Relaxed surfaces of PbGeF6 (R-3)

Miller indices refer to the conventional cell with roughly a = 7.2 Å, c = 7.0 Å. A slab's termination, or an adsorbate's site, needn't be the most stable one. Unless it was free, the lattice is the bulk crystal's, which may come from another functional.

A (11-20) slab (18 F, 3 Ge and 3 Pb atoms), relaxed in r2SCAN:
24
Lattice="4.7074 0 0 -1.3678 6.0008 0 0 0 24.2569" pbc="T T F"
F 0.644 2.166 7.262
F 2.836 3.678 7.375
F 0.748 4.608 8.298
Ge 1.621 3.013 8.475
F 2.478 1.424 8.736
Pb -1.333 5.978 8.688
F 0.401 2.471 9.726
F 2.593 3.776 9.841
F 0.008 5.343 10.764
F 3.69 0.513 11.035
F 1.665 1.646 11.932
Ge 2.354 0 12.128
Pb -0.684 3 12.128
F 1.674 4.355 12.325
F -0.35 5.488 13.222
F 3.332 0.658 13.493
F 0.747 2.225 14.416
F 2.939 3.53 14.531
F 0.862 4.577 15.521
Pb 4.673 0.023 15.569
Ge 1.719 2.987 15.782
F 2.592 1.393 15.959
F 0.503 2.323 16.882
F 2.695 3.835 16.995

A (10-10) slab (30 F, 5 Ge and 5 Pb atoms), relaxed in r2SCAN:
40
Lattice="6.8675 0 0 0 7.1244 0 0 0 25.4799" pbc="T T F"
F 4.592 3.464 7.221
F 2.295 4.719 7.769
F 2.317 2.308 8.085
Ge 3.463 3.616 8.559
Pb 0.213 3.525 8.788
F 4.475 4.992 9.209
F 2.386 6.983 9.323
F 4.485 2.441 9.498
F 0.116 1.139 9.615
F 0.155 5.793 9.959
F 2.354 3.796 10.068
Ge 1.155 0.03 10.593
Pb 4.451 7.071 10.714
F 2.142 1.397 11.244
F 6.762 3.347 11.273
F 2.203 6.048 11.596
F 4.635 4.725 11.9
F 6.855 0.184 11.955
F 4.602 2.255 12.242
Pb 2.289 3.562 12.74
Ge 5.723 3.562 12.74
F 6.844 4.87 13.238
F 4.591 6.941 13.525
F 6.811 2.399 13.58
F 2.375 1.076 13.884
F 4.684 3.777 14.207
F 2.436 5.728 14.236
Pb 0.127 0.054 14.766
Ge 3.423 7.095 14.887
F 2.225 3.328 15.412
F 4.424 1.331 15.521
F 4.462 5.986 15.865
F 0.093 4.684 15.981
F 2.192 0.142 16.157
F 0.104 2.133 16.27
Pb 4.365 3.599 16.692
Ge 1.115 3.508 16.921
F 2.261 4.817 17.395
F 2.284 2.406 17.711
F 6.853 3.66 18.259

A (41-50) slab (48 F, 8 Ge and 8 Pb atoms), relaxed in r2SCAN with the first 32 atoms held:
64
Lattice="6.8675 0 0 -2.2892 10.8828 0 0 0 26.5292" pbc="T T F"
F 2.229 0.653 11.022
F 4.638 4.018 11.026
F 0.06 2.076 11.241
Ge -1.145 5.441 11.245
Pb 2.289 5.441 11.245
F 4.518 8.806 11.249
F -0.06 6.865 11.464
F 2.349 10.23 11.468
F -0.06 4.54 12.368
F 2.349 7.905 12.372
F 4.518 1.81 12.596
F 4.638 5.963 12.587
Pb 0 9.328 12.591
Ge 3.434 9.328 12.591
F 2.349 3.234 12.815
F 4.518 10.751 12.811
F 2.349 0.909 13.719
F 4.518 8.427 13.714
Pb 0 2.332 13.938
Ge 3.434 2.332 13.938
F 2.229 5.697 13.942
F 2.349 9.85 13.934
F 4.518 3.755 14.157
F 0.06 7.12 14.161
F 4.518 1.43 15.061
F 0.06 4.795 15.065
F 2.349 2.854 15.28
Ge 1.145 6.219 15.284
Pb 4.578 6.219 15.284
F -0.06 9.584 15.288
F 0.06 0.124 15.508
F 2.229 7.642 15.503
F 2.281 8.142 7.169
F -0.003 9.498 7.497
F 0.03 7.194 8.3
Ge 1.182 8.566 8.466
F 2.338 1.176 8.612
F -0.028 2.353 8.764
Pb 4.819 8.569 8.768
F 2.209 10.047 8.801
F 0.155 0.07 9.646
F 2.232 7.621 9.615
Ge 1.141 1.611 9.858
F 0.102 9.055 9.929
Pb 4.532 1.381 9.994
F -0.032 4.942 9.955
F 2.168 3.081 10.144
F 4.634 6.348 10.094
F 2.234 5.312 16.435
F 4.699 8.579 16.385
Pb 2.335 10.279 16.535
F -0.102 2.605 16.6
F 0.032 6.718 16.574
Ge -1.141 10.049 16.671
F 2.134 0.708 16.884
F 4.636 4.039 16.914
F 4.659 1.613 17.728
Pb 2.049 3.091 17.761
F 0.028 9.308 17.765
F 4.53 10.484 17.917
Ge 5.685 3.094 18.063
F -0.03 4.466 18.229
F 0.003 2.162 19.032
F 4.587 3.518 19.36
